Relaxed point defects in BaPb2Ti2O7 (Imm2)

Each is one defect in a periodic cell, named by the atoms that it adds and removes. Nearby atoms may have rearranged, and its site needn't be the most stable one. Unless it was free, the lattice is the bulk crystal's, which may come from another functional.

Pb in place of one O atom (Ba9O62Pb19Ti18, charge -2), loosely relaxed in r2SCAN:
108
Lattice="-11.7122 0 0 0 0 -12.4728 -5.8561 -10.4838 -6.2364" pbc="T T T"
O -13.624 -8.483 -16.873
O -9.81 -8.491 -16.87
O -5.862 -8.571 -16.811
Ba -15.601 -10.462 -16.665
Ba -7.827 -10.466 -16.668
Ba -11.714 -10.469 -16.63
Pb -11.703 -6.673 -16.296
Pb -5.82 -6.084 -14.853
O -13.642 -6.581 -14.774
O -9.767 -6.582 -14.801
O -11.708 -8.507 -14.729
O -15.593 -8.624 -14.639
O -7.825 -8.618 -14.645
Ti -5.865 -8.73 -14.467
Ti -13.704 -8.473 -14.44
Ti -9.73 -8.472 -14.444
Pb -5.866 -3.351 -14.419
Pb -13.679 -3.834 -14.21
Pb -9.739 -3.836 -14.216
O -11.72 -3.929 -12.724
O -5.864 -8.619 -12.645
O -13.622 -8.482 -12.62
O -9.804 -8.476 -12.625
O -7.885 -3.86 -12.633
O -3.815 -3.864 -12.609
O -9.783 -1.972 -12.647
O -1.933 -1.964 -12.648
Pb -7.665 -6.404 -12.351
Ti -11.714 -2.008 -12.379
O -5.858 -1.902 -12.42
Pb -4.018 -6.394 -12.331
Ti -7.828 -1.988 -12.323
Ti -3.888 -1.993 -12.324
Pb -11.721 -6.603 -12.177
O -5.851 -6.532 -10.821
O -11.715 -8.597 -10.584
O -15.601 -8.48 -10.584
O -7.827 -8.473 -10.585
O -11.713 -2.027 -10.568
O -13.476 -6.541 -10.518
O -9.961 -6.543 -10.526
O -7.875 -1.973 -10.519
O -3.844 -1.968 -10.518
Ti -5.858 -8.485 -10.428
Ti -13.678 -8.409 -10.374
Ti -9.749 -8.399 -10.377
Pb -13.71 -3.948 -10.132
Pb -9.719 -3.946 -10.129
Pb -5.858 -3.903 -10.096
O -5.86 -8.419 -8.592
O -11.711 -4.02 -8.632
O -7.801 -3.98 -8.635
O -3.912 -3.98 -8.636
O -13.682 -8.554 -8.544
O -9.75 -8.539 -8.542
O -9.76 -2.07 -8.487
O -5.856 -2.06 -8.53
O -1.954 -2.071 -8.488
O -11.713 -0.137 -8.495
Ba -15.65 -10.471 -8.368
Ba -11.712 -10.456 -8.399
Ba -7.782 -10.469 -8.368
O -7.784 -0.052 -8.404
O -3.924 -0.048 -8.405
Ti -11.714 -2.114 -8.296
Ti -7.809 -2.035 -8.264
Ti -3.905 -2.034 -8.267
Pb -11.713 -6.598 -8.164
Pb -7.782 -6.654 -8.055
Pb -3.94 -6.656 -8.063
O -13.65 -6.593 -6.65
O -9.786 -6.577 -6.623
O -11.714 -8.529 -6.47
O -5.861 -6.548 -6.51
O -11.713 -2.062 -6.464
O -15.626 -8.479 -6.444
O -7.806 -8.48 -6.445
O -7.795 -2.042 -6.441
O -3.919 -2.041 -6.444
Ba -9.748 -0.025 -6.266
Ba -5.856 -0.026 -6.28
Ba -1.971 -0.026 -6.265
Ti -13.644 -8.481 -6.234
Ti -9.786 -8.482 -6.228
Ti -5.858 -8.467 -6.118
Pb -13.616 -3.91 -6.028
Pb -9.81 -3.918 -6.03
Pb -5.856 -3.98 -5.88
O -11.715 -3.968 -4.478
O -7.936 -3.941 -4.536
O -3.792 -3.926 -4.539
O -9.804 -2.012 -4.414
O -1.913 -2.013 -4.414
O -5.86 -2.111 -4.29
O -7.821 -0.079 -4.319
O -3.896 -0.077 -4.314
O -0.002 0 -4.276
Ti -7.871 -1.99 -4.175
Ti -3.844 -1.988 -4.169
Pb -8.141 -6.362 -4.11
Pb -15.236 -6.33 -4.093
Ti -11.713 -2.07 -4.127
O -11.713 -2.063 -2.301
O -7.955 -2.025 -2.332
O -3.769 -2.027 -2.324
O -7.838 -0.005 -0.135
O -3.879 0.001 -0.132
O -0.001 -0.004 -0.125

Pb in place of one O atom (Ba9O62Pb19Ti18, charge -4), loosely relaxed in r2SCAN:
108
Lattice="-11.7122 0 0 0 0 -12.4728 -5.8561 -10.4838 -6.2364" pbc="T T T"
O -9.837 -8.476 -16.793
O -5.852 -8.5 -16.774
O -13.592 -8.413 -16.815
Ba -15.587 -10.436 -16.671
Ba -7.806 -10.449 -16.685
Pb -11.736 -6.637 -16.299
O -11.717 -8.542 -14.754
O -6.091 -6.588 -14.805
O -5.85 -10.443 -14.691
O -7.868 -8.543 -14.705
O -15.603 -8.435 -14.669
O -13.468 -6.525 -14.666
O -9.856 -6.544 -14.736
Ti -5.842 -8.416 -14.604
Ti -13.686 -8.426 -14.499
Ti -9.743 -8.446 -14.521
Pb -9.775 -4.03 -14.412
Pb -13.642 -4.015 -14.289
Pb -5.803 -4.309 -13.792
O -8.006 -3.906 -12.793
O -13.642 -8.513 -12.657
O -9.791 -8.523 -12.667
O -5.88 -8.407 -12.71
O -5.871 -2.057 -12.731
Ba -7.775 -10.453 -12.61
Ba -15.67 -10.434 -12.592
O -3.661 -3.888 -12.635
O -9.791 -1.854 -12.626
O -1.917 -1.829 -12.576
O -11.747 -3.894 -12.476
Ti -7.859 -2.05 -12.491
Ti -11.699 -2.049 -12.418
Ti -3.864 -1.993 -12.44
Pb -7.716 -6.693 -12.283
Pb -11.693 -6.596 -12.296
Pb -3.924 -6.659 -12.216
O -5.865 -6.52 -10.753
O -11.71 -8.527 -10.658
O -9.813 -6.564 -10.691
O -13.609 -6.546 -10.724
O -7.817 -2.006 -10.669
O -15.59 -8.453 -10.622
O -7.833 -8.479 -10.624
O -11.68 -1.891 -10.582
O -3.929 -1.92 -10.622
O -5.832 -10.325 -10.451
Ti -13.618 -8.441 -10.418
Ti -9.772 -8.418 -10.413
Ba -5.891 -0.056 -10.421
Ti -5.854 -8.444 -10.316
Pb -13.595 -3.854 -10.294
Pb -9.779 -3.845 -10.214
Pb -5.893 -3.99 -10.003
O -3.743 -3.879 -8.828
O -11.69 -3.919 -8.699
O -7.985 -3.911 -8.659
O -13.624 -8.49 -8.592
O -9.789 -8.487 -8.587
O -9.771 -1.934 -8.578
O -1.916 -1.943 -8.604
O -5.883 -8.317 -8.495
O -5.877 -2.05 -8.481
O -7.815 -0.007 -8.427
O -3.93 -0.041 -8.439
Ba -15.663 -10.369 -8.302
Ba -7.771 -10.406 -8.312
Ti -11.705 -2.005 -8.349
Ti -3.85 -2.005 -8.349
Ti -7.857 -2.05 -8.22
Pb -11.608 -6.598 -8.076
Pb -15.315 -6.533 -8.09
Pb -7.877 -6.574 -8.021
Pb -5.416 -4.563 -6.748
O -13.468 -6.535 -6.608
O -11.702 -8.486 -6.474
O -9.769 -6.551 -6.53
O -3.748 -2.127 -6.518
O -11.713 -1.993 -6.525
O -9.845 -10.456 -6.362
O -13.675 -10.374 -6.357
O -5.827 -10.336 -6.37
O -7.895 -8.594 -6.406
O -15.625 -8.285 -6.423
O -7.961 -2.032 -6.408
Ba -5.843 -0.12 -6.327
Ti -13.615 -8.45 -6.152
O -6.407 -6.608 -6.225
Ti -9.766 -8.5 -6.136
Ti -5.857 -8.448 -6.118
Pb -13.658 -3.92 -6.091
Pb -9.901 -3.92 -5.964
O -11.722 -3.854 -4.397
O -9.917 -1.787 -4.448
O -1.808 -1.701 -4.444
O -7.737 -0.067 -4.312
O -4.008 -0.118 -4.288
Pb -4.024 -5.971 -4.177
Pb -5.911 -3.442 -4.167
Pb -7.74 -6.348 -4.054
Ti -11.739 -2.019 -4.054
Ti -8.11 -1.926 -4.061
O -8.728 -4.07 -4.034
O -2.906 -3.939 -4.029
Ti -3.603 -1.963 -3.987
O -8.002 -1.885 -2.253
O -11.734 -1.982 -2.217
O -3.73 -1.938 -2.189
Ba -5.861 -0.036 -2.118

Pb in place of one O atom (Ba9O62Pb19Ti18, charge +3, atomic moments summing to 0.6 μB), relaxed in r2SCAN:
108
Lattice="-11.7122 0 0 0 0 -12.4728 -5.8561 -10.4838 -6.2364" pbc="T T T"
O -13.693 -8.475 -16.879
O -9.804 -8.483 -16.855
O -5.835 -8.477 -16.767
O -9.812 -6.503 -15.007
O -7.822 -8.42 -14.867
O -15.664 -8.549 -14.756
O -11.754 -8.43 -14.789
O -13.849 -6.55 -14.839
O -13.688 -10.476 -14.667
O -9.772 -10.42 -14.683
Ti -5.957 -8.761 -14.724
Ti -9.77 -8.477 -14.556
Ti -13.65 -8.487 -14.494
Pb -5.947 -3.657 -14.455
Pb -9.785 -4.002 -14.352
Pb -13.62 -3.829 -14.383
Pb -4.256 -6.434 -13.853
O -5.929 -8.311 -12.932
O -3.876 -3.932 -12.858
O -11.705 -3.953 -12.801
O -7.86 -3.959 -12.8
O -13.629 -8.427 -12.674
O -9.752 -8.395 -12.736
O -9.766 -1.986 -12.664
O -5.875 -2.045 -12.73
O -1.959 -2.016 -12.684
Ba -11.69 -10.462 -12.505
Ba -7.839 -10.463 -12.49
Ba -15.654 -10.367 -12.477
Ti -11.702 -2.082 -12.467
Ti -7.846 -2.121 -12.467
Ti -3.922 -2.107 -12.456
Pb -7.792 -6.655 -12.203
Pb -11.708 -6.616 -12.188
Pb -3.84 -6.016 -11.017
O -11.662 -8.554 -10.565
O -7.842 -8.525 -10.593
O -9.778 -6.542 -10.635
O -11.745 -2.086 -10.621
O -7.799 -2.078 -10.629
O -3.933 -2.08 -10.619
O -13.687 -10.426 -10.501
O -5.847 -10.406 -10.523
O -15.606 -8.324 -10.508
O -6.091 -6.582 -10.543
Ba -9.738 -0.069 -10.477
Ba -2.043 -0.057 -10.51
O -13.314 -6.561 -10.407
Ba -5.861 -0.025 -10.438
Ti -13.636 -8.521 -10.313
Ti -9.76 -8.4 -10.28
Ti -5.907 -8.475 -10.238
Pb -13.53 -3.719 -10.157
Pb -9.722 -3.925 -10.098
Pb -6.026 -3.789 -10.043
O -11.705 -3.968 -8.568
O -13.619 -8.484 -8.46
O -7.867 -3.901 -8.539
O -9.793 -1.983 -8.497
O -5.896 -1.979 -8.486
O -1.959 -2.029 -8.515
O -0.075 -0.07 -8.463
O -5.903 -8.499 -8.432
O -9.745 -8.396 -8.443
O -3.973 -3.92 -8.447
Pb -11.953 -6.579 -8.197
Ti -11.699 -2.107 -8.21
Ti -3.922 -2.082 -8.246
Ti -7.846 -1.966 -8.183
Pb -7.799 -6.557 -7.969
Pb -3.993 -6.579 -7.91
O -5.816 -6.553 -6.453
O -13.833 -6.493 -6.461
O -13.646 -10.469 -6.365
O -9.793 -10.459 -6.37
O -15.628 -8.496 -6.412
O -7.793 -8.502 -6.368
O -11.721 -8.391 -6.428
O -11.718 -1.992 -6.413
O -3.903 -1.972 -6.424
O -7.852 -1.94 -6.384
O -5.859 -10.482 -6.322
Ti -13.647 -8.586 -6.249
Ti -5.899 -8.557 -6.166
Ti -9.806 -8.481 -6.229
O -9.543 -6.491 -6.236
Pb -13.682 -3.86 -6.002
Pb -9.794 -3.949 -6.001
Pb -5.822 -3.896 -5.977
O -3.884 -3.976 -4.56
Pb -15.392 -6.649 -4.48
O -7.906 -3.935 -4.471
O -11.663 -3.925 -4.418
O -5.881 -2.056 -4.357
O -1.944 -2.016 -4.348
O -9.776 -1.937 -4.339
O -3.902 -0.047 -4.253
Pb -8.08 -6.603 -4.182
Ti -7.864 -2.058 -4.17
Ti -3.903 -1.992 -4.162
Ti -11.704 -2.046 -4.118
Pb -11.694 -6.63 -3.973
O -3.943 -2.071 -2.325
O -11.733 -2.005 -2.284
O -7.789 -2.035 -2.313
Ba -9.773 -0.03 -2.125
Ba -5.838 -0.012 -2.146
Ba -1.981 -0.024 -2.115

Pb in place of one O atom (Ba9O62Pb19Ti18, charge +5, atomic moments summing to 0.9 μB), loosely relaxed in r2SCAN:
108
Lattice="-11.7122 0 0 0 0 -12.4728 -5.8561 -10.4838 -6.2364" pbc="T T T"
O -13.674 -8.472 -16.848
O -9.755 -8.471 -16.849
Ba -11.712 -10.449 -16.673
O -5.857 -8.359 -16.71
Pb -15.249 -6.836 -16.498
Pb -8.176 -6.84 -16.498
Pb -11.713 -6.531 -16.348
O -13.575 -6.584 -14.823
O -9.851 -6.585 -14.823
O -13.763 -10.462 -14.67
O -9.662 -10.463 -14.668
O -15.659 -8.355 -14.746
O -7.767 -8.358 -14.745
Ti -5.857 -8.722 -14.567
O -11.713 -8.583 -14.645
Ti -13.631 -8.483 -14.418
Ti -9.797 -8.482 -14.415
Pb -13.785 -3.937 -14.291
Pb -9.624 -3.932 -14.302
Pb -5.844 -3.817 -13.908
O -5.857 -8.412 -12.754
O -7.792 -3.941 -12.652
O -13.694 -8.498 -12.616
O -9.735 -8.499 -12.614
O -11.727 -4.033 -12.603
O -3.911 -3.943 -12.639
O -9.771 -2.041 -12.622
O -5.854 -2.01 -12.637
O -1.941 -2.032 -12.62
Ti -11.71 -2.204 -12.406
Ti -7.857 -1.964 -12.379
Ti -3.849 -1.959 -12.377
Pb -7.794 -6.705 -12.161
Pb -3.92 -6.705 -12.16
Pb -11.714 -6.59 -12.18
O -5.858 -6.549 -10.653
O -15.613 -8.492 -10.553
O -7.814 -8.493 -10.554
O -13.645 -6.57 -10.625
O -9.78 -6.57 -10.623
O -11.713 -2.088 -10.575
O -7.829 -1.975 -10.556
O -3.881 -1.972 -10.553
O -11.714 -8.523 -10.524
Ba -9.788 -0.024 -10.48
Ba -1.922 -0.022 -10.478
O -5.856 -10.475 -10.444
Pb -5.853 -3.971 -10.379
Ti -5.859 -8.491 -10.274
Ti -13.653 -8.44 -10.291
Ti -9.778 -8.44 -10.291
Pb -13.7 -3.941 -10.197
Pb -9.715 -3.945 -10.19
O -11.708 -4.049 -8.637
O -7.577 -3.934 -8.63
O -4.138 -3.934 -8.627
O -9.776 -2.085 -8.55
O -13.693 -8.49 -8.46
O -9.736 -8.491 -8.46
O -5.859 -8.414 -8.457
O -1.934 -2.086 -8.547
O -5.857 -1.863 -8.455
O -11.712 -0.03 -8.41
Ti -11.709 -2.213 -8.288
Ti -7.883 -1.905 -8.344
Ti -3.827 -1.906 -8.344
Pb -7.788 -6.623 -8.023
Pb -3.928 -6.624 -8.022
Pb -11.715 -6.536 -8.037
Pb -5.857 -3.689 -7.085
O -13.631 -6.556 -6.471
O -9.798 -6.556 -6.476
O -5.859 -6.45 -6.48
O -11.712 -2.111 -6.472
O -7.846 -2.056 -6.51
O -3.869 -2.056 -6.51
O -11.714 -8.536 -6.426
O -15.616 -8.419 -6.362
O -7.811 -8.419 -6.362
O -5.856 -10.363 -6.279
Ti -13.634 -8.461 -6.258
Ti -9.794 -8.459 -6.258
Ba -9.783 -0.052 -6.192
Ba -5.858 -0.058 -6.218
Ba -1.93 -0.052 -6.192
Ti -5.858 -8.469 -6.109
Pb -13.671 -3.878 -5.956
Pb -9.764 -3.879 -5.954
Pb -5.857 -4.734 -4.436
O -11.713 -3.979 -4.393
O -8.001 -3.988 -4.315
O -3.717 -3.986 -4.315
O -5.859 -2.242 -4.283
O -9.774 -2.038 -4.297
O -1.942 -2.038 -4.298
O -7.781 -0.087 -4.232
O -3.934 -0.089 -4.231
Ti -11.715 -2.108 -4.009
Ti -7.815 -2.003 -4.048
Ti -3.902 -2.005 -4.045
O -11.715 -2.092 -2.191
O -7.815 -2.073 -2.221
O -3.904 -2.075 -2.218
Ba -9.796 -0.014 -2.074
Ba -5.857 -0.026 -2.102
Ba -1.92 -0.014 -2.074
O -7.829 -0.025 -0.106
O -3.885 -0.024 -0.107

Pb in place of one O atom (Ba9O62Pb19Ti18, charge -1, atomic moments summing to 0.7 μB), loosely relaxed in r2SCAN:
108
Lattice="-11.7122 0 0 0 0 -12.4728 -5.8561 -10.4838 -6.2364" pbc="T T T"
O -13.655 -8.431 -16.865
O -9.782 -8.443 -16.872
O -5.856 -8.554 -16.825
Ba -15.594 -10.441 -16.651
Ba -7.834 -10.446 -16.658
Ba -11.715 -10.467 -16.637
Pb -11.67 -6.63 -16.262
Pb -5.788 -6.23 -15.696
O -11.699 -8.554 -14.723
O -15.603 -8.566 -14.602
O -7.807 -8.558 -14.621
O -9.831 -6.593 -14.588
Ti -5.872 -8.702 -14.463
O -13.548 -6.596 -14.543
Ti -13.7 -8.494 -14.409
Ti -9.741 -8.511 -14.41
Pb -13.663 -3.858 -14.19
Pb -9.767 -3.858 -14.192
Pb -5.866 -3.673 -14.17
O -11.722 -3.942 -12.739
O -7.823 -3.905 -12.686
O -3.897 -3.904 -12.679
O -13.632 -8.567 -12.593
O -9.781 -8.561 -12.597
O -5.86 -8.504 -12.643
O -9.773 -1.999 -12.647
O -1.951 -1.996 -12.648
O -5.862 -1.939 -12.594
Ti -11.717 -1.982 -12.386
Ti -7.831 -1.985 -12.374
Ti -3.891 -1.989 -12.376
Pb -3.974 -6.599 -12.263
Pb -11.737 -6.59 -12.246
Pb -7.775 -6.605 -12.247
O -13.663 -6.546 -10.701
O -9.752 -6.55 -10.687
O -5.866 -6.534 -10.725
O -15.618 -8.478 -10.608
O -11.713 -8.493 -10.567
O -7.812 -8.484 -10.606
O -11.715 -2.004 -10.574
O -7.831 -1.989 -10.571
O -3.886 -1.984 -10.57
O -5.86 -10.48 -10.517
Ti -5.863 -8.498 -10.382
Ti -13.672 -8.448 -10.382
Ti -9.771 -8.447 -10.379
Pb -13.719 -3.933 -10.143
Pb -9.707 -3.93 -10.138
Pb -5.862 -3.933 -10.098
O -5.862 -8.495 -8.563
O -11.709 -4.006 -8.632
O -7.812 -3.979 -8.647
O -3.895 -3.979 -8.644
O -13.679 -8.503 -8.547
O -9.757 -8.506 -8.543
O -9.766 -2.056 -8.524
O -1.944 -2.057 -8.526
O -5.853 -2.041 -8.513
O -11.712 -0.082 -8.452
Ba -15.628 -10.478 -8.367
Ba -11.719 -10.472 -8.382
Ba -7.806 -10.481 -8.368
O -7.8 -0.053 -8.426
O -3.898 -0.043 -8.429
Ti -11.713 -2.117 -8.327
Ti -7.799 -2.037 -8.254
Ti -3.915 -2.045 -8.262
Pb -11.717 -6.618 -8.104
Pb -7.794 -6.631 -8.114
Pb -3.933 -6.635 -8.11
O -13.692 -6.587 -6.628
O -9.761 -6.582 -6.629
O -5.866 -6.586 -6.643
O -15.627 -8.496 -6.456
O -11.721 -8.494 -6.471
O -11.711 -2.061 -6.478
O -3.864 -2.01 -6.455
O -7.812 -8.49 -6.449
O -7.846 -2.015 -6.447
Ba -5.859 -0.065 -6.265
Ba -9.761 -0.043 -6.254
Ba -1.957 -0.046 -6.252
Ti -13.669 -8.478 -6.241
Ti -9.767 -8.481 -6.249
Ti -5.859 -8.458 -6.163
Pb -13.595 -3.79 -6.025
Pb -9.826 -3.815 -6.013
Pb -5.862 -4.149 -5.735
O -7.927 -3.86 -4.49
O -3.812 -3.843 -4.516
O -11.694 -3.916 -4.447
O -9.787 -1.966 -4.333
O -5.864 -2.044 -4.294
O -1.924 -1.982 -4.336
O -7.81 -0.028 -4.274
O -3.907 -0.031 -4.276
Pb -14.757 -6.156 -4.134
Pb -8.534 -6.219 -4.123
Ti -11.709 -2.046 -4.068
Ti -7.821 -1.994 -4.103
Ti -3.905 -1.995 -4.106
O -7.826 -2.023 -2.26
O -3.899 -2.029 -2.261
O -11.713 -2.033 -2.245
O -11.718 -0.022 -0.12
O -7.829 0 -0.119
O -3.897 0 -0.125

Pb in place of one Ti atom (Ba9O63Pb19Ti17, charge -2), loosely relaxed in r2SCAN:
108
Lattice="-11.7122 0 0 0 0 -12.4728 -5.8561 -10.4838 -6.2364" pbc="T T T"
O -13.699 -8.401 -16.812
O -9.722 -8.399 -16.81
Ba -15.622 -10.437 -16.691
Ba -11.712 -10.444 -16.706
Ba -7.799 -10.435 -16.694
O -5.844 -8.569 -16.35
Pb -11.714 -6.574 -16.316
Pb -7.833 -6.578 -16.137
Pb -3.878 -6.586 -16.135
O -13.708 -6.539 -14.773
O -9.702 -6.538 -14.771
O -13.647 -10.473 -14.699
O -9.772 -10.473 -14.702
O -11.707 -8.451 -14.738
O -15.585 -8.475 -14.597
O -7.828 -8.478 -14.603
O -5.856 -6.512 -14.575
Ti -13.651 -8.53 -14.463
Ti -9.769 -8.533 -14.465
Ti -5.855 -8.528 -14.487
Pb -5.856 -3.959 -14.217
Pb -13.669 -3.921 -14.215
Pb -9.76 -3.924 -14.213
O -7.795 -4.034 -12.752
O -3.917 -4.034 -12.752
O -13.63 -8.548 -12.656
O -9.786 -8.547 -12.658
O -11.714 -4.034 -12.742
O -9.76 -2.104 -12.622
O -5.858 -2.096 -12.631
O -1.956 -2.104 -12.625
O -5.855 -8.534 -12.535
Ti -11.716 -1.998 -12.414
Ti -7.814 -1.994 -12.416
Ti -3.906 -1.993 -12.415
Pb -7.794 -6.61 -12.266
Pb -3.919 -6.61 -12.266
Pb -11.716 -6.585 -12.247
O -9.801 -6.546 -10.75
O -11.711 -8.529 -10.684
O -13.622 -6.547 -10.746
O -5.85 -6.5 -10.662
O -15.59 -8.481 -10.567
O -7.829 -8.478 -10.565
O -11.713 -2.035 -10.568
O -7.798 -2.03 -10.576
O -3.913 -2.028 -10.575
Ti -5.854 -8.512 -10.467
Ti -13.624 -8.489 -10.376
Ti -9.8 -8.486 -10.38
Pb -13.618 -3.866 -10.206
Pb -9.811 -3.864 -10.207
Pb -5.863 -3.857 -10.213
O -7.871 -3.952 -8.67
O -3.84 -3.952 -8.669
O -13.51 -8.443 -8.57
O -9.914 -8.439 -8.573
O -5.854 -8.413 -8.633
O -11.711 -3.966 -8.632
O -5.856 -2.053 -8.528
O -9.765 -1.99 -8.544
O -1.944 -1.99 -8.542
Pb -7.761 -6.513 -8.432
Pb -3.962 -6.509 -8.441
Ba -15.616 -10.443 -8.335
Ba -7.81 -10.443 -8.336
Ti -7.827 -2.077 -8.32
Ti -3.884 -2.076 -8.323
Ti -11.71 -2.041 -8.262
O -11.71 -0.055 -8.308
Pb -11.716 -6.529 -8.15
O -5.858 -5.841 -7.364
O -15.368 -8.411 -6.639
O -8.057 -8.413 -6.643
O -7.814 -2.056 -6.493
O -3.899 -2.054 -6.494
O -11.711 -8.606 -6.41
O -13.417 -6.437 -6.44
O -10.005 -6.436 -6.446
O -11.708 -2.094 -6.439
Ba -5.854 -0.082 -6.263
Ba -1.96 -0.052 -6.25
Ti -13.602 -8.27 -6.195
Ti -9.821 -8.269 -6.192
Pb -5.856 -8.001 -6.163
Ba -9.751 -0.051 -6.25
Pb -5.856 -3.86 -6.069
Pb -13.652 -3.921 -5.945
Pb -9.773 -3.921 -5.943
O -11.711 -3.971 -4.431
O -7.849 -3.955 -4.42
O -3.863 -3.953 -4.428
O -9.768 -2.022 -4.329
O -5.856 -1.991 -4.262
O -1.942 -2.021 -4.331
O -11.711 -0.04 -4.259
O -7.817 -0.03 -4.26
O -3.894 -0.03 -4.261
Ti -11.71 -2.057 -4.063
Ti -3.905 -2.07 -4.052
Ti -7.804 -2.071 -4.049
O -11.713 -2.046 -2.246
O -7.843 -2.042 -2.236
O -3.869 -2.043 -2.239
Ba -5.855 -0.022 -2.098
O -11.712 -0.15 -0.107
O -7.813 -0.121 -0.099
O -3.9 -0.121 -0.099

Pb in place of one Ti atom (Ba9O63Pb19Ti17, charge -1, atomic moments summing to 1 μB), loosely relaxed in r2SCAN:
108
Lattice="-11.7122 0 0 0 0 -12.4728 -5.8561 -10.4838 -6.2364" pbc="T T T"
O -13.705 -8.403 -16.837
O -9.717 -8.403 -16.835
Ba -15.616 -10.456 -16.67
Ba -7.809 -10.459 -16.665
Ba -11.712 -10.45 -16.692
O -5.856 -8.447 -16.458
Pb -11.717 -6.555 -16.287
Pb -7.818 -6.585 -16.177
Pb -3.897 -6.586 -16.181
O -13.694 -6.54 -14.781
O -9.728 -6.538 -14.779
O -13.659 -10.461 -14.696
O -9.763 -10.461 -14.694
O -11.709 -8.459 -14.744
O -15.599 -8.47 -14.64
O -7.818 -8.47 -14.639
O -5.853 -6.506 -14.589
Ti -13.652 -8.51 -14.46
Ti -9.77 -8.51 -14.461
Ti -5.855 -8.494 -14.463
Pb -13.684 -3.914 -14.224
Pb -9.74 -3.917 -14.223
Pb -5.856 -3.929 -14.219
O -13.636 -8.529 -12.655
O -9.79 -8.528 -12.655
O -11.712 -4.008 -12.748
O -7.796 -4.02 -12.75
O -3.916 -4.021 -12.75
O -5.855 -8.531 -12.581
O -9.76 -2.092 -12.635
O -5.858 -2.074 -12.633
O -1.955 -2.091 -12.635
Ti -11.713 -2.041 -12.412
Ti -7.814 -1.984 -12.417
Ti -3.904 -1.983 -12.416
Pb -11.713 -6.586 -12.226
Pb -7.801 -6.578 -12.235
Pb -3.912 -6.578 -12.236
O -11.711 -8.51 -10.665
O -13.641 -6.54 -10.717
O -9.786 -6.538 -10.723
O -5.851 -6.502 -10.686
O -15.597 -8.476 -10.567
O -7.822 -8.474 -10.569
O -11.712 -2.041 -10.577
O -7.807 -2.025 -10.579
O -3.905 -2.024 -10.58
Ti -5.855 -8.516 -10.461
Ti -13.634 -8.479 -10.375
Ti -9.789 -8.478 -10.377
Pb -13.642 -3.868 -10.181
Pb -9.783 -3.867 -10.184
Pb -5.855 -3.842 -10.227
O -13.545 -8.446 -8.561
O -9.877 -8.446 -8.564
O -5.856 -8.41 -8.627
O -11.712 -3.962 -8.627
O -7.818 -3.953 -8.644
O -3.894 -3.954 -8.645
O -9.76 -2.002 -8.541
O -5.855 -2.012 -8.532
O -1.948 -2.003 -8.538
Ba -15.61 -10.48 -8.353
Ba -7.816 -10.482 -8.358
O -11.709 -0.028 -8.372
Pb -7.786 -6.557 -8.318
Pb -3.952 -6.564 -8.325
Ti -7.808 -2.069 -8.304
Ti -3.902 -2.069 -8.304
Ti -11.71 -2.041 -8.271
Pb -11.712 -6.52 -8.17
O -5.866 -6.124 -6.953
O -15.414 -8.386 -6.647
O -8.006 -8.393 -6.644
O -13.45 -6.455 -6.485
O -9.961 -6.459 -6.495
O -11.708 -2.067 -6.45
O -7.811 -2.035 -6.482
O -3.898 -2.033 -6.482
O -11.709 -8.58 -6.41
Ba -5.857 -0.064 -6.265
Ba -9.745 -0.042 -6.263
Ba -1.964 -0.041 -6.265
Ti -13.603 -8.288 -6.201
Ti -9.818 -8.292 -6.198
Pb -5.851 -8.263 -6.194
Pb -13.67 -3.916 -5.961
Pb -9.755 -3.915 -5.959
Pb -5.857 -3.892 -6.025
O -7.818 -3.947 -4.453
O -3.89 -3.946 -4.453
O -11.711 -3.97 -4.449
O -9.764 -2.022 -4.343
O -5.853 -1.994 -4.297
O -1.943 -2.02 -4.345
O -11.711 -0.017 -4.273
O -7.816 -0.025 -4.261
O -3.894 -0.022 -4.264
Ti -11.71 -2.073 -4.083
Ti -7.8 -2.061 -4.073
Ti -3.906 -2.062 -4.075
O -11.711 -2.045 -2.271
O -7.836 -2.043 -2.256
O -3.874 -2.044 -2.257
Ba -5.853 -0.023 -2.108
O -11.713 -0.14 -0.121
O -7.817 -0.1 -0.104
O -3.893 -0.1 -0.103
